Relaxed point defects in W4PdMo3S14 (R3)

Each is one defect in a periodic cell, named by the atoms that it adds and removes. Nearby atoms may have rearranged, and its site needn't be the most stable one. Unless it was free, the lattice is the bulk crystal's, which may come from another functional.

One interstitial H atom (HMo12Pd4S56W16, charge +1), relaxed in r2SCAN+rVV10:
89
Lattice="0 9.7366 6.6676 8.4322 -4.8683 6.6676 8.4322 4.8683 -6.6676" pbc="T T T"
Pd 8.433 5.067 -3.692
H 7.64 6.293 -3.231
S 6.036 2.766 -1.582
S 11.441 3.827 -1.579
S 9.012 1.697 -1.528
S 8.441 4.84 -1.455
S 5.422 5.941 -1.514
S 10.871 6.943 -1.511
S 7.819 7.976 -1.547
Mo 2.445 2.083 -0.074
Mo 5.411 1.033 -0.03
Mo 13.843 1.037 -0.048
Mo 10.856 2.085 -0.023
W 7.803 3.088 0.016
Mo 4.828 4.148 -0.025
Mo 13.255 4.152 -0.031
W 10.276 5.189 0.024
W 7.228 6.274 0.038
Mo 9.621 8.342 0.003
Mo 6.63 9.39 -0.005
Mo 9.02 11.461 -0.002
W 8.436 -0.016 0.059
W 4.216 7.292 0.068
W 12.645 7.299 0.071
S 14.965 -0.37 1.53
S 3.606 0.718 1.533
S 12.049 0.702 1.537
S 0.668 1.856 1.48
S 14.457 2.754 1.52
S 3.029 3.805 1.522
S 6.515 -0.379 1.581
S 9.083 1.824 1.589
S 6.006 2.746 1.553
S 11.478 3.806 1.556
S 8.438 4.843 1.566
S 5.48 5.809 1.6
S 13.929 5.819 1.578
S 10.733 6.928 1.607
S 7.816 8.009 1.576
S 4.846 9.137 1.592
S 10.221 10.072 1.567
S 7.23 11.123 1.561
S 9.656 13.194 1.561
Pd 8.433 -0.017 2.876
Pd 4.2 7.294 2.892
Pd 12.66 7.296 2.889
S 9.018 -3.148 5.077
S 6.015 -2.092 5.055
S 11.464 -1.032 5.058
S 8.431 0.01 5.127
S 5.4 1.081 5.133
S 10.883 2.076 5.131
S 7.819 3.129 5.079
S 4.781 4.145 5.146
S 13.227 4.135 5.145
S 1.8 5.207 5.109
S 10.243 5.202 5.082
S 15.667 6.245 5.088
S 7.223 6.256 5.085
S 12.646 7.283 5.144
S 1.199 8.355 5.121
S 9.626 8.366 5.132
S 6.665 9.364 5.133
S 15.077 9.363 5.095
S 3.624 10.402 5.057
S 12.033 10.42 5.072
S 4.209 7.292 5.155
W 7.799 -1.749 6.622
W 10.263 0.32 6.648
Mo 9.622 3.472 6.641
Mo 6.631 4.524 6.647
Mo 9.037 6.581 6.644
W 8.427 -4.864 6.661
W 7.229 1.415 6.656
W 12.016 5.542 6.669
W 3.579 5.552 6.682
W 6.042 7.623 6.669
W 14.479 7.617 6.651
W 3.011 8.726 6.665
W 11.451 8.71 6.659
S 8.429 -0.013 8.186
S 10.724 2.049 8.243
S 7.819 3.136 8.212
S 10.224 5.187 8.216
S 7.246 6.25 8.217
S 4.207 7.308 8.215
S 12.653 7.295 8.205
S 9.715 8.247 8.244
S 4.856 4.277 8.258

One interstitial H atom (HMo12Pd4S56W16, charge -1), loosely relaxed in r2SCAN+rVV10:
89
Lattice="0 9.7366 6.6676 8.4322 -4.8683 6.6676 8.4322 4.8683 -6.6676" pbc="T T T"
W 8.432 4.857 -6.626
Pd 8.458 4.849 -3.787
S 6.029 2.783 -1.595
S 11.445 3.828 -1.592
S 7.812 8.019 -1.567
S 9.007 1.717 -1.54
S 8.433 4.877 -1.527
S 5.414 5.955 -1.541
S 10.878 6.939 -1.542
Mo 9.079 11.446 -0.158
W 8.427 0.003 0.05
Mo 5.404 1.049 -0.037
Mo 13.833 1.041 -0.025
Mo 2.417 2.094 -0.042
Mo 10.85 2.095 -0.031
W 7.802 3.125 -0.009
Mo 4.821 4.162 -0.036
Mo 13.255 4.154 -0.03
W 10.264 5.194 -0.007
W 7.23 6.292 -0.003
W 4.208 7.297 0.049
W 12.65 7.297 0.049
Mo 9.641 8.362 -0.042
Mo 6.611 9.43 0.035
S 3.595 0.705 1.529
S 12.028 0.71 1.543
S 6.008 2.766 1.536
S 14.445 2.762 1.541
S 3.029 3.82 1.531
S 11.465 3.821 1.544
S 8.433 4.871 1.536
S 10.204 10.095 1.508
S 9.679 13.085 1.522
S 6.507 -0.368 1.567
S 14.953 -0.357 1.584
S 0.64 1.831 1.565
S 9.067 1.846 1.571
S 5.491 5.823 1.572
S 13.924 5.824 1.573
S 10.735 6.941 1.568
S 7.838 8.012 1.552
S 4.819 9.135 1.591
S 7.082 11.113 1.763
H 5.993 10.908 2.653
Pd 8.421 0.004 2.88
Pd 4.2 7.277 2.88
Pd 12.652 7.302 2.888
S 1.845 5.175 5.019
S 9.003 -3.159 5.122
S 6.025 -2.099 5.078
S 11.444 -1.036 5.069
S 8.428 -0.005 5.138
S 5.41 1.07 5.126
S 10.873 2.079 5.123
S 7.822 3.123 5.074
S 4.802 4.134 5.119
S 13.235 4.157 5.147
S 10.242 5.213 5.074
S 7.225 6.261 5.071
S 15.635 6.257 5.098
S 4.217 7.297 5.134
S 1.203 8.403 5.08
S 9.62 8.382 5.123
S 6.658 9.382 5.123
S 15.083 9.365 5.141
S 3.611 10.434 5.062
S 12.038 10.429 5.075
S 12.656 7.302 5.152
Mo 9.619 3.48 6.634
Mo 6.633 4.525 6.634
W 3.586 5.543 6.638
Mo 9.031 6.592 6.633
W 3.008 8.722 6.638
W 7.804 -1.753 6.657
W 10.257 0.328 6.653
W 7.231 1.412 6.658
W 12.008 5.554 6.668
W 6.043 7.63 6.651
W 14.47 7.617 6.703
W 11.437 8.722 6.654
S 8.432 -0.007 8.203
S 10.719 2.061 8.238
S 7.817 3.143 8.206
S 4.847 4.276 8.237
S 10.212 5.199 8.21
S 7.239 6.257 8.204
S 4.206 7.299 8.182
S 12.62 7.308 8.213
S 9.696 8.263 8.237

One interstitial H atom (HMo24Pd8S112W32, atomic moments summing to 0.8 μB), loosely relaxed in r2SCAN+rVV10:
177
Lattice="-8.4322 4.8683 13.3351 -8.4322 -4.8683 -13.3351 0 -9.7366 13.3351" pbc="T T T"
Pd -8.578 -4.656 -10.407
S -8.419 -4.88 -8.149
W -9.057 -6.622 -6.653
W -6.596 -4.544 -6.651
W -8.428 -9.741 -6.617
W -9.62 -3.456 -6.645
W -12.639 -2.434 -6.606
W -4.207 -2.435 -6.613
S -7.782 -7.902 -5.086
S -8.423 -4.879 -5.097
S -11.372 -3.915 -5.076
S -6.124 -2.802 -5.082
Pd -8.432 -9.747 -3.8
Pd -12.65 -2.43 -3.782
Pd -4.202 -2.433 -3.798
S -5.984 -7.648 -1.557
S -9.042 -6.598 -1.602
S -6.624 -4.52 -1.604
S -9.639 -3.465 -1.596
S -7.238 -1.354 -1.551
S -8.433 -9.72 -1.549
S -12.074 -5.579 -1.541
S -12.652 -2.428 -1.526
S -4.229 -2.44 -1.549
W -2.397 -2.113 -0.054
W -9.055 -11.48 -0.046
W -6.598 -9.404 -0.038
W -9.632 -8.309 -0.025
W -12.647 -7.295 0.047
W -4.212 -7.3 0.036
Mo -7.24 -6.249 -0.044
Mo -10.23 -5.199 -0.035
W -13.28 -4.172 -0.005
W -4.846 -4.182 -0.023
Mo -7.826 -3.138 -0.039
W -10.822 -2.096 -0.011
W -13.855 -1.001 -0.013
W -5.411 -1.012 -0.026
W -8.428 0.004 0.043
S -7.759 -12.75 1.487
S -8.427 -9.735 1.509
S -9.04 -6.587 1.53
S -6.634 -4.535 1.53
S -9.616 -3.472 1.535
S -12.656 -2.419 1.536
S -4.212 -2.434 1.516
S -1.917 -0.383 1.497
S -11.367 -8.778 1.56
S -6.13 -7.674 1.554
S -12.008 -5.454 1.573
S -3.578 -5.46 1.559
S -7.149 -1.471 1.562
S -15.638 -1.406 1.56
S -10.347 -0.358 1.564
Pd -12.642 -7.304 2.875
Pd -4.216 -7.306 2.868
Pd -8.428 0.004 2.871
H -9.57 -13.195 3.31
S -5.987 -12.534 5.141
S -9.038 -11.489 5.1
S -12.06 -10.462 5.133
S -6.622 -9.4 5.08
S -9.631 -8.348 5.079
S -12.643 -7.304 5.136
S -4.215 -7.306 5.131
S -7.235 -6.228 5.123
S -10.199 -5.228 5.124
S -1.767 -5.224 5.124
S -13.252 -4.173 5.075
S -4.819 -4.175 5.069
S -16.282 -3.154 5.137
S -7.85 -3.157 5.12
S -10.834 -2.09 5.073
S -2.395 -2.089 5.085
S -13.849 -1.037 5.086
S -5.408 -1.037 5.075
S -8.426 0 5.133
S -11.451 1.077 5.126
S -3.002 1.078 5.146
Mo -7.823 -8.013 6.637
W -2.386 -6.976 6.649
Mo -11.451 -3.822 6.633
Mo -3.024 -3.826 6.636
Mo -14.438 -2.774 6.644
Mo -6.009 -2.773 6.631
Mo -12.035 -0.709 6.638
Mo -3.604 -0.711 6.649
Mo -7.234 -11.127 6.651
Mo -10.224 -10.075 6.652
W -13.273 -9.05 6.657
W -4.841 -9.052 6.654
W -10.817 -6.975 6.656
W -13.842 -5.883 6.654
W -5.411 -5.883 6.65
W -8.427 -4.869 6.714
W -9.055 -1.748 6.651
W -6.597 0.33 6.654
W -9.624 1.421 6.651
S -9.036 -11.454 8.23
S -12.008 -10.324 8.246
S -3.568 -10.324 8.236
S -6.628 -9.4 8.212
S -9.613 -8.341 8.212
S -12.645 -7.302 8.2
S -4.213 -7.302 8.196
S -15.581 -6.35 8.235
S -7.149 -6.342 8.236
S -10.343 -5.238 8.236
S -1.916 -5.243 8.234
S -13.249 -4.161 8.208
S -4.826 -4.158 8.204
S -7.788 -3.025 8.234
S -10.842 -2.105 8.205
S -2.422 -2.113 8.218
S -13.817 -1.053 8.221
S -5.401 -1.048 8.207
S -8.426 -0.001 8.196
S -11.358 0.956 8.239
S -6.129 2.065 8.238
Pd -8.427 -4.867 9.541
S -1.784 -10.095 11.743
S -13.242 -9.053 11.713
S -4.83 -9.038 11.723
S -16.282 -8.004 11.733
S -10.826 -6.955 11.724
S -2.409 -6.949 11.71
S -13.834 -5.882 11.698
S -5.423 -5.898 11.727
S -9.03 -1.738 11.734
S -6.62 0.355 11.747
S -9.623 1.389 11.722
S -10.197 -10.096 11.785
S -7.852 -8.023 11.783
S -8.426 -4.864 11.798
S -11.443 -3.78 11.777
S -3.023 -3.776 11.779
S -5.986 -2.78 11.792
S -12.069 -0.72 11.78
S -7.231 3.51 11.775
Mo -14.426 -7.622 13.24
W -0.003 -9.72 13.323
Mo -11.45 -8.686 13.283
Mo -3.018 -8.688 13.273
Mo -6.011 -7.633 13.289
W -9.056 -6.613 13.313
Mo -12.035 -5.569 13.277
Mo -3.611 -5.567 13.275
W -6.602 -4.532 13.317
W -9.627 -3.444 13.315
Mo -7.242 -1.377 13.303
Mo -10.226 -0.338 13.29
Mo -7.831 1.741 13.305
S -13.259 -9 14.845
S -2.405 -6.972 14.846
S -13.826 -5.911 14.841
S -4.82 -9.019 14.855
S -7.788 -7.89 14.897
S -10.851 -6.965 14.854
S -5.392 -5.908 14.861
S -8.429 -4.866 14.861
S -11.369 -3.909 14.892
S -6.129 -2.798 14.904
S -9.043 -1.718 14.869
S -6.64 0.346 14.877
S -9.63 1.395 14.856
S -9.033 -6.61 18.404
S -6.613 -4.525 18.405
S -9.632 -3.473 18.401
S -5.974 -7.66 18.463
S -12.07 -5.595 18.459
S -7.232 -1.355 18.457
Mo -7.235 -6.255 19.966
Mo -10.224 -5.207 19.964
Mo -7.823 -3.143 19.963
S -9.037 -6.589 21.536
S -6.633 -4.537 21.537
S -9.613 -3.479 21.534
